Relaxed structures: Ir(001) on LaInO3(010) (orthorhombic perovskite structure)

The metal film is strained to fit the substrate, and the learned potential PET-MAD placed it. DFT then relaxed the substrate's upper half and the film's two nearest planes, with the rest of the film rigid.

The substrate's slab alone (8 In, 8 La and 24 O atoms), relaxed in r2SCAN+rVV10:
40
Lattice="5.7177 5.9343 0 -5.7177 5.9343 0 0 0 26.9054" pbc="T T F"
O -0.464 2.926 5.5
O -0.464 8.86 5.5
In -2.183 3.73 5.789
In 3.535 3.73 5.789
O -3.679 4.928 6.156
O 2.039 4.928 6.156
La 0.484 3.444 7.538
La 0.484 9.379 7.538
O -2.597 2.696 7.614
O -2.597 8.63 7.614
O -0.682 5.474 7.747
O 5.035 5.474 7.747
La -2.805 6.284 7.884
La 2.913 6.284 7.884
O 1.119 1.79 9.297
O -3.978 4.758 9.297
O 1.74 4.758 9.297
O 1.119 7.725 9.297
In -0.06 5.979 9.75
In -2.81 8.907 9.733
In -2.837 2.987 9.778
In -5.673 5.929 9.847
O 4.014 7.091 10.146
O -1.874 7.088 10.258
O -1.149 4.207 10.406
O -1.343 10.117 10.689
O 0.661 6.339 11.699
La 2.819 5.78 11.79
O 2.294 9.005 11.758
O -4.989 6.246 11.944
La -2.721 5.415 12.033
La -0.343 2.656 12.055
La 0.019 8.565 12.105
O 1.532 4.1 12.999
O -1.384 4.106 13.408
O 4.101 6.918 13.442
O -1.224 6.991 13.472
In 0.098 5.47 13.639
In -0.183 11.58 13.804
O 0.494 9.82 14.032

The substrate's slab alone (8 In, 8 La and 24 O atoms), relaxed in r2SCAN+rVV10:
40
Lattice="5.7177 5.9343 0 -5.7177 5.9343 0 0 0 26.9054" pbc="T T F"
O -0.464 2.926 5.5
O -0.464 8.86 5.5
In -2.183 3.73 5.789
In 3.535 3.73 5.789
O -3.679 4.928 6.156
O 2.039 4.928 6.156
La 0.484 3.444 7.538
La 0.484 9.379 7.538
O -2.597 2.696 7.614
O -2.597 8.63 7.614
O -0.682 5.474 7.747
O 5.035 5.474 7.747
La -2.805 6.284 7.884
La 2.913 6.284 7.884
O 1.119 1.79 9.297
O -3.978 4.758 9.297
O 1.74 4.758 9.297
O 1.119 7.725 9.297
In 2.851 2.963 9.847
In -5.692 5.93 9.758
In 0.025 5.93 9.758
In 2.851 8.897 9.847
O -1.74 7.081 10.218
O 3.977 7.081 10.218
O -1.156 4.205 10.392
O -1.156 10.139 10.392
O 2.133 3.338 11.81
O 2.133 9.272 11.81
La -0.099 2.653 11.877
La -2.701 5.516 11.858
La 3.017 5.516 11.858
O -4.916 6.229 11.916
O 0.802 6.229 11.916
La -0.099 8.587 11.877
O -1.562 7.059 13.329
O 4.156 7.059 13.329
O -0.837 3.987 13.606
O -0.837 9.921 13.606
In -0.11 5.784 13.747
In -0.11 11.718 13.747

The strained film alone (36 Ir atoms), relaxed in r2SCAN+rVV10:
36
Lattice="5.7177 5.9343 0 -5.7177 5.9343 0 0 0 26.9054" pbc="T T F"
Ir -0.704 2.307 16.044
Ir -2.61 4.285 16.044
Ir 1.202 4.285 16.044
Ir -4.516 6.264 16.044
Ir -0.704 6.263 16.044
Ir 3.108 6.264 16.044
Ir -2.61 8.242 16.044
Ir 1.202 8.242 16.044
Ir -0.704 10.22 16.044
Ir 1.202 2.308 17.836
Ir -0.704 4.286 17.836
Ir 3.108 4.286 17.836
Ir -2.609 6.264 17.836
Ir 1.202 6.264 17.836
Ir 5.014 6.264 17.836
Ir -0.704 8.242 17.836
Ir 3.108 8.242 17.836
Ir 1.202 10.22 17.836
Ir -0.703 2.309 19.752
Ir -2.609 4.287 19.752
Ir 1.203 4.287 19.752
Ir -4.515 6.265 19.752
Ir -0.703 6.265 19.752
Ir 3.109 6.265 19.752
Ir -2.609 8.243 19.752
Ir 1.203 8.243 19.752
Ir -0.703 10.221 19.752
Ir 1.203 2.309 21.669
Ir -0.703 4.287 21.669
Ir 3.109 4.287 21.669
Ir -2.609 6.265 21.669
Ir 1.203 6.265 21.669
Ir 5.015 6.265 21.669
Ir -0.703 8.243 21.669
Ir 3.109 8.243 21.669
Ir 1.203 10.221 21.669
